Relaxed point defects in InAlN2 (I-42d)

Each is one defect in a periodic cell, named by the atoms that it adds and removes. Nearby atoms may have rearranged, and its site needn't be the most stable one. Unless it was free, the lattice is the bulk crystal's, which may come from another functional.

One N vacancy (Al20In20N39, charge +3), loosely relaxed in r2SCAN+rVV10:
79
Lattice="-4.6986 0 9.1631 -9.3972 4.6986 0 -7.0479 -7.0479 -4.5816" pbc="T T T"
N -13.153 -3.501 -3.446
In -11.701 -4.745 -2.287
Al -9.419 -2.314 -2.285
In -11.721 0.006 -2.295
In -7.256 -4.535 -2.131
Al -13.869 -2.62 -2.028
N -8.216 -6.12 -1.156
N -10.575 -3.295 -1.152
N -5.869 -3.311 -1.151
N -15.281 -3.319 -1.136
N -12.898 -1.382 -1.128
N -8.222 -1.406 -1.147
N -3.537 -1.421 -1.144
N -10.575 1.413 -1.148
In -9.429 -4.691 0.037
Al -16.439 -2.358 0.016
Al -11.716 -2.355 0.029
Al -7.051 -2.323 0.015
In -14.094 0 0.025
In -9.386 0.017 -0.01
In -4.709 -0.003 -0.007
Al -11.778 2.312 -0.003
Al -7.049 2.338 0.009
N -12.692 -3.529 1.145
N -7.995 -3.524 1.14
N -15.491 -1.184 1.132
N -10.801 -1.152 1.137
N -6.097 -1.174 1.148
N -3.277 1.16 1.131
N -10.799 -5.881 1.156
N -12.706 1.168 1.153
N -7.987 1.177 1.151
N -10.823 3.48 1.173
In -9.374 -2.272 2.237
Al -11.739 -4.7 2.279
In -18.79 -2.365 2.269
In -14.092 -2.351 2.294
In -4.694 -2.341 2.296
Al -16.407 0.005 2.257
Al -11.753 0.005 2.296
Al -7.039 0.003 2.29
Al -2.367 -0.021 2.29
In -9.401 2.303 2.3
N -12.915 -5.634 3.445
N -15.271 -3.755 3.432
N -10.579 -3.725 3.417
N -17.597 -0.968 3.408
N -12.929 -0.941 3.427
N -8.213 -0.938 3.448
N -3.521 -0.944 3.447
N -15.276 0.949 3.437
N -10.577 0.934 3.444
N -5.866 0.947 3.437
Al -9.167 -4.428 4.31
Al -14.112 -4.693 4.58
In -16.413 -2.346 4.577
In -11.751 -2.307 4.575
In -6.999 -2.309 4.57
Al -14.09 0.007 4.576
Al -9.408 -0.006 4.585
Al -4.69 -0.002 4.583
In -11.745 2.34 4.579
In -7.038 2.288 4.636
N -13.174 -3.489 5.697
N -8.463 -3.546 5.732
N -15.045 -1.162 5.72
N -10.343 -1.179 5.731
N -5.637 -1.158 5.749
N -13.147 1.174 5.728
N -8.47 1.171 5.74
N -10.343 3.523 5.721
Al -9.41 -2.347 6.865
In -11.742 0.007 6.874
In -7.095 -0.021 6.855
Al -14.098 2.33 6.856
Al -9.411 2.354 6.881
N -10.578 1.415 8.026
N -12.913 3.303 8.028
In -4.904 -0.171 9.004

One N vacancy (Al20In20N39, charge +1), loosely relaxed in r2SCAN+rVV10:
79
Lattice="-4.6986 0 9.1631 -9.3972 4.6986 0 -7.0479 -7.0479 -4.5816" pbc="T T T"
In -7.002 -6.958 -4.492
N -13.166 -3.502 -3.437
In -6.996 -4.792 -2.382
In -11.729 -4.722 -2.29
Al -9.387 -2.362 -2.292
In -11.728 -0.001 -2.294
Al -14.003 -2.508 -2.132
N -8.209 -6.112 -1.154
N -10.578 -3.294 -1.154
N -5.892 -3.346 -1.189
N -8.224 -1.408 -1.151
N -15.284 -3.332 -1.111
N -12.923 -1.391 -1.143
N -3.539 -1.419 -1.143
N -10.579 1.407 -1.147
In -9.381 -4.701 -0.023
Al -16.455 -2.353 0.017
Al -11.737 -2.355 0.007
Al -7.053 -2.369 -0.024
In -14.103 0.014 0.015
In -9.391 0.005 -0.015
In -4.711 -0.002 -0.005
Al -11.746 2.356 0.001
Al -7.066 2.356 0.004
N -10.797 -5.864 1.13
N -12.699 -3.523 1.137
N -7.995 -3.528 1.141
N -15.498 -1.18 1.149
N -10.809 -1.159 1.132
N -6.112 -1.191 1.129
N -12.692 1.183 1.15
N -7.995 1.176 1.146
N -3.295 1.167 1.135
N -10.79 3.534 1.14
In -9.385 -2.307 2.246
Al -11.75 -4.699 2.273
In -18.814 -2.355 2.276
In -14.094 -2.351 2.296
In -4.703 -2.343 2.291
Al -16.435 0.004 2.279
Al -11.751 0.003 2.293
Al -7.049 -0.006 2.28
Al -2.35 -0.007 2.289
In -9.414 2.331 2.284
N -12.908 -5.639 3.436
N -15.274 -3.753 3.441
N -10.58 -3.716 3.401
N -17.624 -0.957 3.432
N -12.927 -0.937 3.437
N -8.223 -0.942 3.439
N -3.523 -0.946 3.436
N -15.28 0.947 3.444
N -10.576 0.94 3.444
N -5.875 0.939 3.428
Al -9.303 -4.541 4.426
Al -14.094 -4.7 4.578
In -16.429 -2.347 4.582
In -11.762 -2.335 4.591
In -7.028 -2.322 4.582
Al -14.094 0.011 4.589
Al -9.401 -0.005 4.59
Al -4.694 0.002 4.578
In -11.75 2.346 4.583
In -7.051 2.295 4.625
N -13.139 -3.543 5.729
N -8.465 -3.542 5.727
N -15.034 -1.179 5.727
N -10.348 -1.179 5.73
N -5.642 -1.161 5.736
N -13.158 1.191 5.745
N -10.351 3.524 5.737
N -8.465 1.155 5.755
Al -9.414 -2.355 6.873
In -11.749 0.006 6.875
In -7.043 -0.01 6.905
Al -9.407 2.349 6.883
Al -14.102 2.372 6.893
N -10.587 1.418 8.028
N -12.942 3.344 8.062

One N vacancy (Al20In20N39, charge +2, atomic moments summing to 0.5 μB), relaxed in r2SCAN+rVV10:
79
Lattice="-4.6986 0 9.1631 -9.3972 4.6986 0 -7.0479 -7.0479 -4.5816" pbc="T T T"
N -13.159 -3.504 -3.44
In -11.715 -4.733 -2.286
In -7.112 -4.689 -2.285
Al -9.4 -2.341 -2.288
In -11.723 0.001 -2.294
Al -13.939 -2.563 -2.08
N -8.215 -6.123 -1.154
N -10.575 -3.295 -1.153
N -5.884 -3.334 -1.177
N -15.284 -3.33 -1.121
N -12.911 -1.387 -1.135
N -8.222 -1.407 -1.15
N -3.539 -1.421 -1.144
N -10.578 1.409 -1.148
In -9.397 -4.695 -0.001
Al -16.446 -2.358 0.019
Al -11.726 -2.356 0.017
Al -7.054 -2.353 -0.012
In -14.098 0.008 0.019
In -9.389 0.01 -0.015
In -4.711 -0.003 -0.006
In -0.067 -0.016 -0.007
Al -11.759 2.336 -0.002
Al -7.06 2.348 0.007
N -10.795 -5.868 1.139
N -12.696 -3.526 1.139
N -7.994 -3.527 1.141
N -15.494 -1.181 1.14
N -10.805 -1.157 1.134
N -6.107 -1.186 1.134
N -7.992 1.175 1.148
N -3.286 1.164 1.133
N -12.697 1.176 1.151
N -10.808 3.507 1.157
In -9.378 -2.29 2.241
Al -11.742 -4.697 2.272
In -18.805 -2.359 2.273
In -14.092 -2.349 2.294
In -4.7 -2.343 2.293
Al -16.421 0.004 2.268
Al -11.751 0.004 2.294
Al -7.044 -0.004 2.283
Al -2.363 -0.018 2.289
In -9.409 2.315 2.291
N -12.914 -5.628 3.437
N -15.275 -3.751 3.436
N -10.581 -3.717 3.408
N -17.611 -0.961 3.419
N -12.929 -0.936 3.432
N -8.219 -0.94 3.443
N -3.525 -0.947 3.441
N -15.279 0.947 3.441
N -10.576 0.937 3.446
N -5.871 0.941 3.431
Al -9.238 -4.486 4.37
Al -14.107 -4.692 4.578
In -16.423 -2.344 4.582
In -11.758 -2.317 4.583
In -7.013 -2.315 4.576
Al -14.092 0.01 4.585
Al -9.403 -0.006 4.59
Al -4.691 0 4.581
In -11.75 2.343 4.583
In -7.043 2.289 4.63
N -13.157 -3.516 5.712
N -8.463 -3.543 5.729
N -15.038 -1.173 5.724
N -10.346 -1.178 5.731
N -5.64 -1.157 5.742
N -13.156 1.187 5.741
N -10.348 3.523 5.731
N -8.464 1.163 5.752
Al -9.412 -2.351 6.868
In -11.748 0.008 6.874
In -7.062 -0.017 6.889
Al -14.103 2.357 6.881
Al -9.409 2.352 6.883
N -10.584 1.417 8.028
N -12.932 3.329 8.051
